Relaxed structures: Pnma HfSi(210) on R-3 CaPtF6(10-11)

2 cells of HfSi(210) on 4 of CaPtF6(10-11), with [001] along [1-210]; the film is strained by +2.1% and −2.9% in the plane and +0.7% along its normal. The learned potential PET-MAD placed the film on the substrate, for up to three pairs of terminations. DFT then relaxed up to 6 Å on each side of the interface, with the rest of the substrate held and the rest of the film rigid, and the same atoms of each slab alone.

The interface (20 Ca, 120 F, 40 Hf, 20 Pt and 40 Si atoms), relaxed in r2SCAN+rVV10:
240
Lattice="-10.1351 0 0 5.0675 -10.3845 0 0 0 48" pbc="T T F"
F -0.955 -7.54 7.322
F -3.489 -2.348 7.322
F -4.554 -7.399 7.627
F -7.088 -2.206 7.627
F 0.954 -9.541 7.806
F -1.58 -4.349 7.806
Ca -2.616 -6.323 8.226
Ca -5.15 -1.13 8.226
F -4.03 -10.017 8.519
F -6.564 -4.825 8.519
F 1.327 -6.794 8.567
F -1.207 -1.602 8.567
Pt 0.078 -8.173 8.864
Pt -2.456 -2.981 8.864
F 3.46 -9.086 8.963
F 0.926 -3.894 8.963
F -1.179 -9.74 9.182
Pt -4.874 -8.463 9.246
F -3.712 -4.548 9.182
Pt -7.408 -3.271 9.246
F -3.042 -7.963 9.714
F -5.576 -2.771 9.714
F -0.847 -6.72 9.845
F -3.381 -1.528 9.845
F -5.633 -6.869 10.088
F -8.167 -1.677 10.088
F 0.983 -8.87 10.421
F -1.551 -3.678 10.421
F -4.938 -9.453 10.903
F -7.472 -4.26 10.903
Ca -2.653 -10.095 11.008
Ca 2.757 -10.128 10.997
Ca -5.187 -4.903 11.008
Ca 0.223 -4.936 10.997
F 1.752 -6.455 11.454
F -3.273 -6.112 11.538
F -0.782 -1.263 11.454
F -5.806 -0.92 11.538
F -1.701 -8.405 12.201
F -4.235 -3.213 12.201
F 3.377 -8.425 12.29
F 0.843 -3.232 12.29
F -6.037 -5.79 12.908
F -0.97 -5.79 12.908
F -8.571 -0.597 12.908
F -3.504 -0.597 12.908
Pt -2.534 -6.924 13.153
Pt 2.534 -6.924 13.153
Pt -5.068 -1.732 13.153
Pt 0 -1.732 13.153
F -4.098 -8.058 13.397
F 0.97 -8.058 13.397
F -6.631 -2.866 13.397
F -1.564 -2.866 13.397
F -3.389 -5.444 14.085
F 1.678 -5.444 14.085
F -5.923 -0.252 14.085
F -0.856 -0.252 14.085
F -1.825 -7.64 14.819
F 3.242 -7.64 14.819
F -4.359 -2.448 14.819
F 0.708 -2.448 14.819
Ca -5.068 -8.902 15.258
Ca 0 -8.902 15.258
Ca -7.601 -3.709 15.258
Ca -2.534 -3.709 15.258
F -3.242 -10.163 15.697
F 1.826 -10.163 15.697
F -5.776 -4.971 15.697
F -0.708 -4.971 15.697
F -4.212 -7.167 16.431
F 0.856 -7.167 16.431
F -6.746 -1.975 16.431
F -1.678 -1.975 16.431
F -0.97 -9.745 17.119
F 4.098 -9.745 17.119
F -3.504 -4.553 17.119
F 1.564 -4.553 17.119
Pt -5.068 -5.687 17.363
Pt 0 -5.687 17.363
Pt -7.601 -0.495 17.363
Pt -2.534 -0.495 17.363
F -6.631 -6.821 17.608
F -1.564 -6.821 17.608
F -9.165 -1.629 17.608
F -4.098 -1.629 17.608
F -3.389 -9.4 18.296
F 1.678 -9.4 18.296
F -5.923 -4.207 18.296
F -0.856 -4.207 18.296
F -4.359 -6.404 19.03
F 0.708 -6.404 19.03
F -6.893 -1.212 19.03
F -1.826 -1.212 19.03
Ca -2.534 -7.665 19.469
Ca 2.534 -7.665 19.469
Ca -5.067 -2.473 19.469
Ca 0 -2.473 19.469
F -5.776 -8.927 19.908
F -0.708 -8.927 19.908
F -8.31 -3.734 19.908
F -3.242 -3.734 19.908
F -6.746 -5.931 20.642
F -1.678 -5.931 20.642
F -9.279 -0.738 20.642
F -4.212 -0.738 20.642
F -3.504 -8.509 21.33
F 1.564 -8.509 21.33
F -6.037 -3.317 21.33
F -0.97 -3.317 21.33
Pt -5.067 -9.643 21.574
Pt 0 -9.643 21.574
Pt -7.601 -4.451 21.574
Pt -2.534 -4.451 21.574
F -4.098 -5.585 21.819
F 0.97 -5.585 21.819
F -6.631 -0.393 21.819
F -1.564 -0.393 21.819
F -8.447 -2.932 22.424
F -5.9 -8.167 22.506
F -0.783 -8.151 22.53
F -3.376 -2.954 22.481
F 0.753 -10.382 23.242
F -6.928 -5.243 23.215
F -1.848 -5.187 23.238
F -4.423 -10.321 23.262
Ca -2.397 -1.354 23.637
Ca -5.044 -6.397 23.684
Ca -7.711 -1.276 23.776
Ca 0.244 -6.07 23.881
F -4.397 -4.581 24.589
F 0.894 -4.309 24.757
F -1.635 -10.195 25.03
F 2.703 -10.038 25.097
F 0.668 -7.845 25.066
F -1.664 -2.943 25.113
F -6.619 -2.683 25.114
F -6.24 -7.477 25.18
F -4.032 -1.701 25.276
F -9.383 -1.524 25.264
Ca 0.331 -9.837 25.676
F -3.431 -6.867 25.692
F -1.118 -5.766 25.77
Ca -3.033 -4.567 26.163
Pt 3.187 -8.712 26.465
Pt -0.261 -2.627 26.486
Pt -5.318 -2.538 26.506
Pt -1.811 -7.345 26.688
F -0.185 -7.906 27.747
F -6.74 -3.186 27.741
F -2.475 -8.829 27.811
F -1.523 -3.634 27.773
F 2.287 -9.98 27.861
F -6.54 -7.345 27.854
F -3.738 -2.566 27.859
F 1.101 -2.261 27.939
F -3.948 -5.586 28.185
F -5.246 -0.317 28.262
F -1.256 -1.328 28.717
F -5.413 -9.441 28.777
Hf -1.395 -7.973 29.504
Hf -7.755 -2.72 29.497
Si 2.232 -10.173 29.601
Hf -2.561 -2.74 29.614
Hf 3.779 -7.848 29.832
Si -1.308 -5.265 29.823
Si -6.553 -5.135 29.832
Si -7.739 -0.037 29.916
Hf -3.879 -5.759 30.19
Hf -5.221 -0.581 30.28
Hf -0.158 -0.543 30.357
Si 1.069 -8.409 30.489
Si -5.131 -3.326 30.459
Si -3.833 -8.474 30.622
Hf 1.18 -5.744 30.593
Si -0.015 -3.377 30.566
Si -2.465 -7.478 32.241
Si -6.542 -2.3 32.205
Si -1.487 -2.318 32.197
Si 2.544 -7.503 32.28
Hf 2.466 -10.218 32.383
Hf -2.613 -10.212 32.541
Hf -6.418 -5.026 32.496
Hf -1.331 -5.02 32.513
Hf -5.123 -8.186 32.998
Hf -0.047 -8.186 33.012
Hf -3.922 -2.99 32.972
Hf 1.16 -2.99 33.014
Si -3.93 -5.716 33.094
Si -5.078 -0.527 33.097
Si -0.026 -0.54 33.116
Si 1.123 -5.726 33.196
Si -1.434 -9.887 34.835
Si 3.633 -9.887 34.835
Si -7.606 -4.695 34.835
Si -2.539 -4.695 34.835
Hf -2.606 -7.431 34.986
Hf 2.461 -7.431 34.986
Hf -6.434 -2.239 34.986
Hf -1.366 -2.239 34.986
Hf -5.14 -5.344 35.537
Hf -0.072 -5.344 35.537
Hf -8.967 -0.152 35.537
Hf -3.9 -0.152 35.537
Si -5.072 -8.08 35.689
Si -0.005 -8.08 35.689
Si -3.968 -2.888 35.689
Si 1.099 -2.888 35.689
Si -6.498 -7.097 37.35
Si -1.431 -7.097 37.35
Si -7.611 -1.904 37.35
Si -2.543 -1.904 37.35
Hf -1.345 -9.83 37.546
Hf 3.723 -9.83 37.546
Hf -7.698 -4.635 37.544
Hf -2.631 -4.635 37.544
Hf -3.891 -7.771 38.093
Hf 1.177 -7.771 38.093
Hf -5.15 -2.58 38.094
Hf -0.082 -2.58 38.094
Si -5.121 -5.316 38.212
Si -0.054 -5.316 38.212
Si -8.99 -0.123 38.214
Si -3.923 -0.123 38.214
Hf -6.447 -7.084 39.993
Hf -1.38 -7.084 39.993
Hf -7.664 -1.889 39.994
Hf -2.596 -1.889 39.994
Si -2.585 -9.516 40.104
Si 2.482 -9.516 40.104
Si -6.457 -4.325 40.102
Si -1.389 -4.325 40.102
Hf -0.093 -10.226 40.511
Hf 4.974 -10.226 40.511
Hf -3.881 -5.034 40.508
Hf 1.186 -5.034 40.508
Si -3.988 -7.706 40.901
Si 1.08 -7.706 40.901
Si -5.055 -2.515 40.901
Si 0.012 -2.515 40.901

The strained slab of Pnma HfSi(210) alone (40 Hf and 40 Si atoms), relaxed in r2SCAN+rVV10:
80
Lattice="-10.1351 0 0 5.0675 -10.3845 0 0 0 25.6" pbc="T T F"
Si -6.921 -5.653 7.159
Si -1.853 -5.653 7.159
Si -7.941 -0.458 7.157
Si -2.873 -0.458 7.157
Hf -1.728 -8.327 7.549
Hf 3.339 -8.327 7.549
Hf -8.067 -3.132 7.555
Hf -3 -3.132 7.555
Si -4.308 -9.032 7.927
Si 0.76 -9.032 7.927
Si -5.489 -3.84 7.926
Si -0.422 -3.84 7.926
Hf -4.298 -6.292 8.065
Hf 0.769 -6.292 8.065
Hf -5.499 -1.097 8.068
Hf -0.431 -1.097 8.068
Si -2.963 -8.017 9.835
Si 2.104 -8.017 9.835
Si -6.837 -2.823 9.837
Si -1.769 -2.823 9.837
Hf -6.813 -5.553 9.966
Hf -1.745 -5.553 9.966
Hf -8.05 -0.361 9.971
Hf -2.983 -0.361 9.971
Hf -5.533 -8.674 10.514
Hf -0.465 -8.674 10.514
Hf -4.266 -3.487 10.512
Hf 0.802 -3.487 10.512
Si -4.352 -6.215 10.706
Si 0.716 -6.215 10.706
Si -5.442 -1.02 10.706
Si -0.374 -1.02 10.706
Si -2.915 -5.203 12.374
Si 2.153 -5.203 12.374
Si -6.878 -0.011 12.374
Si -1.81 -0.011 12.374
Hf -2.983 -7.939 12.526
Hf 2.085 -7.939 12.526
Hf -6.81 -2.747 12.526
Hf -1.742 -2.747 12.526
Hf -5.516 -5.852 13.077
Hf -0.449 -5.852 13.077
Hf -9.344 -0.66 13.077
Hf -4.276 -0.66 13.077
Si -5.448 -8.588 13.228
Si -0.381 -8.588 13.228
Si -4.344 -3.396 13.228
Si 0.723 -3.396 13.228
Si -1.807 -7.605 14.89
Si 3.261 -7.605 14.89
Si -7.987 -2.412 14.89
Si -2.92 -2.412 14.89
Hf -1.721 -10.338 15.086
Hf 3.346 -10.338 15.086
Hf -3.007 -5.143 15.084
Hf 2.061 -5.143 15.084
Hf -4.267 -8.279 15.633
Hf 0.8 -8.279 15.633
Hf -5.526 -3.088 15.634
Hf -0.459 -3.088 15.634
Si -5.497 -5.824 15.752
Si -0.43 -5.824 15.752
Si -9.367 -0.631 15.753
Si -4.299 -0.631 15.753
Hf -1.756 -7.592 17.533
Hf 3.311 -7.592 17.533
Hf -8.04 -2.397 17.534
Hf -2.973 -2.397 17.534
Si -2.961 -10.024 17.644
Si 2.106 -10.024 17.644
Si -6.833 -4.833 17.642
Si -1.765 -4.833 17.642
Hf -4.258 -5.542 18.048
Hf 0.81 -5.542 18.048
Hf -5.537 -0.35 18.05
Hf -0.469 -0.35 18.05
Si -4.364 -8.214 18.441
Si 0.703 -8.214 18.441
Si -5.432 -3.023 18.441
Si -0.364 -3.023 18.441
